Relaxed structures: I4/mcm Mo5Si3(110) on F-43m BeTe(110)

4 cells of Mo5Si3(110) on 6 of BeTe(110), with [001] along [1-1-1]; the film is strained by +1.5% and −0.1% in the plane and −0.4% along its normal. The learned potential PET-MAD placed the film on the substrate, for up to three pairs of terminations. DFT then relaxed up to 6 Å on each side of the interface, with the rest of the substrate held and the rest of the film rigid, and the same atoms of each slab alone.

The interface (60 Be, 80 Mo, 48 Si and 60 Te atoms), relaxed in r2SCAN+rVV10:
248
Lattice="7.983 5.6448 0 -7.983 11.2897 0 0 0 46.08" pbc="T T F"
Te 0.005 1.301 6.837
Te -3.986 6.946 6.837
Te 0.005 6.946 6.837
Te 3.997 6.946 6.837
Te -3.986 12.591 6.837
Te 0.005 12.591 6.837
Be 2.001 2.413 7.478
Be -1.991 8.058 7.478
Be 2.001 8.058 7.478
Be 5.992 8.058 7.478
Be -1.991 13.702 7.478
Be 2.001 13.702 7.478
Be 0.002 0.013 8.918
Be -3.989 5.658 8.918
Be 0.002 5.658 8.918
Be 3.994 5.658 8.918
Be -3.989 11.303 8.918
Be 0.002 11.303 8.918
Te -1.993 4.237 9.001
Te 1.998 4.237 9.001
Te 5.99 4.237 9.001
Te -5.985 9.882 9.001
Te -1.993 9.882 9.001
Te 1.998 9.882 9.001
Te 0.002 1.399 10.965
Be 1.998 2.812 10.992
Te -3.99 7.044 10.965
Te 0.002 7.044 10.965
Te 3.993 7.044 10.965
Be -1.994 8.457 10.992
Be 1.998 8.457 10.992
Be 5.989 8.457 10.992
Te -3.99 12.689 10.965
Te 0.002 12.689 10.965
Be -1.994 14.102 10.992
Be 1.998 14.102 10.992
Be 0 0 12.962
Te -1.996 4.234 12.962
Te 1.996 4.234 12.962
Te 5.987 4.234 12.962
Be -3.992 5.645 12.962
Be 0 5.645 12.962
Be 3.991 5.645 12.962
Te -5.987 9.879 12.962
Te -1.996 9.879 12.962
Te 1.996 9.879 12.962
Be -3.992 11.29 12.962
Be 0 11.29 12.962
Te 0 1.411 14.957
Be -1.996 2.822 14.957
Be 1.996 2.822 14.957
Te -3.991 7.056 14.957
Te 0 7.056 14.957
Te 3.991 7.056 14.957
Be -5.987 8.467 14.957
Be -1.996 8.467 14.957
Be 1.996 8.467 14.957
Te -3.992 12.701 14.957
Te 0 12.701 14.957
Be -1.996 14.112 14.957
Be 0 0 16.953
Te -1.996 4.234 16.953
Te 1.996 4.234 16.953
Te 5.987 4.234 16.953
Be -3.992 5.645 16.953
Be 0 5.645 16.953
Be 3.991 5.645 16.953
Te -5.987 9.879 16.953
Te -1.996 9.879 16.953
Te 1.996 9.879 16.953
Be -3.992 11.29 16.953
Be 0 11.29 16.953
Te 0 1.411 18.949
Be -1.996 2.822 18.949
Be 1.996 2.822 18.949
Te -3.991 7.056 18.949
Te 0 7.056 18.949
Te 3.991 7.056 18.949
Be -5.987 8.467 18.949
Be -1.996 8.467 18.949
Be 1.996 8.467 18.949
Te -3.992 12.701 18.949
Te 0 12.701 18.949
Be -1.996 14.112 18.949
Te -1.987 4.19 20.909
Te 5.975 4.276 20.886
Be -3.939 5.634 20.934
Be -0.018 5.636 20.935
Te -5.961 9.862 20.926
Te 2.008 9.925 20.867
Be -7.951 11.271 20.925
Be -3.993 11.291 20.933
Te 1.977 4.231 20.972
Be 3.952 5.666 20.999
Te -1.986 9.907 20.972
Be 0.001 11.331 20.992
Be 5.981 8.322 22.814
Be 1.991 8.451 22.76
Be -2.027 14.079 22.765
Te 0.032 1.331 22.944
Te -3.903 7.03 22.946
Te -0.002 7.101 22.895
Be -5.902 8.386 22.854
Te -4.005 12.71 22.913
Be 1.97 2.823 22.974
Be -1.963 8.513 22.971
Te 0.004 12.796 23.008
Te 3.922 7.037 23.07
Te 1.893 10.049 24.547
Te -1.881 4.102 24.713
Te 5.814 4.342 24.667
Be -7.725 11.051 24.817
Be -3.856 5.51 24.875
Be -0.107 5.734 24.896
Te -5.722 9.676 24.864
Be -3.961 11.452 25.001
Te 1.82 4.202 25.061
Te -1.868 10.085 25.063
Be 0.046 11.55 25.209
Be 3.732 5.91 25.465
Si -0.516 7.178 26.692
Si -4.565 12.839 26.709
Si 1.474 8.627 26.789
Si -6.795 11.697 26.773
Si -2.653 5.906 26.865
Si -2.523 14.244 26.854
Si 3.45 10.001 26.971
Si -0.555 15.796 26.979
Si 0.46 12.196 27.53
Si -1.555 2.311 27.733
Mo 1.252 2.728 27.698
Mo -0.407 4.823 27.736
Mo 3.649 7.583 27.741
Mo -6.312 9.133 27.689
Mo -0.832 9.57 27.677
Mo -2.377 11.825 27.707
Si 2.489 5.174 27.841
Mo 5.185 5.5 27.82
Mo -4.762 6.807 27.835
Si -3.614 9.293 27.848
Mo 3.816 3.172 28.746
Mo -4.966 11.314 28.733
Mo -2.898 4.253 28.839
Mo 1.019 7.052 28.793
Mo -2.132 7.422 28.797
Mo 1.728 10.231 28.783
Mo -0.92 14.068 28.781
Mo -0.192 0.418 28.891
Mo -0.565 11.472 30.015
Mo 1.399 12.87 30.048
Si 1.793 1.853 30.091
Mo -0.556 2.998 30.102
Mo 1.438 4.423 30.123
Si 5.741 4.613 30.138
Si -0.878 5.595 30.114
Mo 3.432 5.831 30.144
Si -4.223 6.063 30.13
Mo 5.432 7.243 30.109
Si 3.081 8.414 30.112
Mo -4.565 8.636 30.138
Si -0.234 8.879 30.116
Si -6.866 9.823 30.106
Mo -2.571 10.05 30.112
Si -2.926 12.62 30.086
Mo 3.838 3.11 31.434
Mo -2.141 7.356 31.445
Mo -4.978 11.358 31.428
Mo -0.146 0.293 31.483
Mo -2.974 4.297 31.47
Mo 1.019 7.11 31.451
Mo 1.842 10.174 31.458
Mo -0.98 14.157 31.456
Si -1.568 2.295 32.375
Si 2.424 5.118 32.375
Si -3.564 9.351 32.375
Si 0.428 12.174 32.375
Mo 1.227 2.582 32.496
Mo -0.37 4.834 32.493
Mo 5.218 5.404 32.496
Mo -4.761 6.816 32.496
Mo 3.622 7.657 32.493
Mo -6.357 9.068 32.493
Mo -0.769 9.638 32.496
Mo -2.365 11.89 32.493
Si -2.564 5.824 33.492
Si -0.569 7.235 33.489
Si 1.427 8.647 33.492
Si 3.423 10.058 33.489
Si -6.556 11.469 33.489
Si -4.56 12.88 33.492
Si -2.564 14.291 33.489
Si -0.568 15.703 33.492
Mo -0.768 1.168 34.489
Mo -2.363 3.427 34.492
Mo 3.223 3.99 34.489
Mo 1.629 6.249 34.492
Mo -2.764 8.223 34.489
Mo -4.359 10.483 34.492
Mo 1.227 11.046 34.489
Mo -0.367 13.305 34.492
Si 0.427 3.707 34.573
Si 4.418 6.529 34.573
Si -5.56 7.941 34.573
Si -1.569 10.763 34.573
Mo 1.829 1.726 35.537
Mo 5.821 4.548 35.537
Mo -0.974 5.691 35.535
Mo -4.158 5.959 35.537
Mo 3.018 8.513 35.535
Mo -0.166 8.782 35.537
Mo -6.961 9.924 35.535
Mo -2.97 12.747 35.535
Si -0.218 0.382 36.862
Mo -0.562 3.006 36.855
Si 3.774 3.204 36.862
Si -2.923 4.207 36.866
Mo 1.418 4.407 36.854
Mo 3.43 5.829 36.855
Si 1.068 7.029 36.866
Mo 5.409 7.23 36.854
Si -2.213 7.438 36.862
Mo -4.569 8.641 36.854
Mo -2.557 10.062 36.855
Si 1.778 10.26 36.862
Si -4.919 11.263 36.866
Mo -0.578 11.463 36.854
Mo 1.434 12.885 36.855
Si -0.928 14.085 36.866
Mo 1.789 1.782 38.18
Mo 5.781 4.604 38.18
Mo -0.932 5.637 38.183
Mo -4.198 6.015 38.18
Mo 3.059 8.459 38.183
Mo -0.206 8.838 38.18
Mo -6.919 9.871 38.183
Mo -2.928 12.693 38.183
Mo -0.859 1.294 39.05
Mo -2.268 3.293 39.055
Mo 3.133 4.116 39.05
Mo 1.723 6.115 39.055
Mo -2.855 8.35 39.05
Mo -4.264 10.349 39.055
Mo 1.137 11.172 39.05
Mo -0.272 13.172 39.055
Si 0.427 3.709 39.263
Si 4.418 6.532 39.263
Si -5.56 7.943 39.263
Si -1.569 10.765 39.263

The strained slab of I4/mcm Mo5Si3(110) alone (80 Mo and 48 Si atoms), relaxed in r2SCAN+rVV10:
128
Lattice="7.983 5.6448 0 -7.983 11.2897 0 0 0 25.6" pbc="T T F"
Si -2.552 5.825 6.585
Si -0.556 7.236 6.585
Si 1.44 8.647 6.585
Si 3.436 10.059 6.585
Si -6.543 11.47 6.585
Si -4.548 12.881 6.585
Si -2.552 14.292 6.585
Si -0.556 15.703 6.585
Si -1.554 2.297 7.501
Si 2.438 5.12 7.501
Si -3.549 9.353 7.501
Si 0.442 12.176 7.501
Mo 1.225 2.601 7.591
Mo -0.341 4.816 7.591
Mo 5.217 5.424 7.591
Mo -4.762 6.835 7.591
Mo 3.65 7.638 7.591
Mo -6.328 9.049 7.591
Mo -0.771 9.657 7.591
Mo -2.337 11.872 7.591
Mo -0.175 0.347 8.576
Mo 3.817 3.169 8.576
Mo -2.933 4.248 8.578
Mo 1.058 7.07 8.578
Mo -2.171 7.403 8.576
Mo 1.821 10.225 8.576
Mo -4.929 11.304 8.578
Mo -0.938 14.126 8.578
Si 1.774 1.823 9.909
Mo -0.567 2.995 9.9
Mo 1.45 4.421 9.899
Si 5.766 4.646 9.909
Si -0.891 5.594 9.908
Mo 3.425 5.818 9.9
Si -4.213 6.057 9.909
Mo 5.441 7.244 9.899
Si 3.1 8.416 9.908
Mo -4.537 8.655 9.899
Si -0.221 8.879 9.909
Si -6.879 9.828 9.908
Mo -2.562 10.051 9.9
Mo -0.546 11.477 9.899
Si -2.887 12.65 9.908
Mo 1.429 12.874 9.9
Mo -0.141 0.299 11.237
Mo 3.851 3.121 11.237
Mo -2.967 4.296 11.237
Mo 1.025 7.118 11.237
Mo -2.137 7.355 11.237
Mo 1.855 10.177 11.237
Mo -4.963 11.352 11.237
Mo -0.971 14.174 11.237
Si -1.555 2.296 12.171
Si 2.437 5.119 12.171
Si -3.551 9.352 12.171
Si 0.441 12.175 12.171
Mo 1.24 2.583 12.293
Mo -0.357 4.835 12.29
Mo 5.231 5.405 12.293
Mo -4.747 6.817 12.293
Mo 3.635 7.657 12.29
Mo -6.344 9.069 12.29
Mo -0.756 9.639 12.293
Mo -2.352 11.891 12.29
Si -2.551 5.825 13.289
Si -0.556 7.236 13.285
Si 1.44 8.648 13.289
Si 3.436 10.059 13.285
Si -6.543 11.47 13.285
Si -4.547 12.881 13.289
Si -2.551 14.292 13.285
Si -0.555 15.704 13.289
Mo -0.755 1.169 14.286
Mo -2.35 3.428 14.289
Mo 3.236 3.991 14.286
Mo 1.642 6.25 14.289
Mo -2.751 8.225 14.286
Mo -4.346 10.484 14.289
Mo 1.24 11.047 14.286
Mo -0.354 13.306 14.289
Si 0.44 3.708 14.37
Si 4.431 6.53 14.37
Si -5.547 7.942 14.37
Si -1.556 10.764 14.37
Mo 1.842 1.727 15.334
Mo 5.834 4.549 15.334
Mo -0.961 5.692 15.332
Mo -4.145 5.96 15.334
Mo 3.031 8.514 15.332
Mo -0.153 8.783 15.334
Mo -6.948 9.925 15.332
Mo -2.957 12.748 15.332
Si -0.205 0.383 16.659
Mo -0.549 3.007 16.652
Si 3.787 3.205 16.659
Si -2.91 4.208 16.663
Mo 1.431 4.408 16.651
Mo 3.443 5.83 16.652
Si 1.081 7.03 16.663
Mo 5.422 7.231 16.651
Si -2.2 7.439 16.659
Mo -4.556 8.642 16.651
Mo -2.544 10.063 16.652
Si 1.791 10.261 16.659
Si -4.906 11.264 16.663
Mo -0.565 11.465 16.651
Mo 1.447 12.886 16.652
Si -0.915 14.086 16.663
Mo 1.802 1.783 17.977
Mo 5.794 4.605 17.977
Mo -0.919 5.638 17.98
Mo -4.185 6.016 17.977
Mo 3.072 8.46 17.98
Mo -0.193 8.839 17.977
Mo -6.906 9.872 17.98
Mo -2.915 12.694 17.98
Mo -0.846 1.295 18.847
Mo 3.146 4.117 18.847
Mo -2.842 8.351 18.847
Mo 1.15 11.173 18.847
Mo -2.255 3.294 18.851
Mo 1.736 6.117 18.851
Mo -4.251 10.35 18.851
Mo -0.259 13.172 18.851
Si 0.44 3.71 19.06
Si 4.431 6.533 19.06
Si -5.547 7.944 19.06
Si -1.556 10.766 19.06
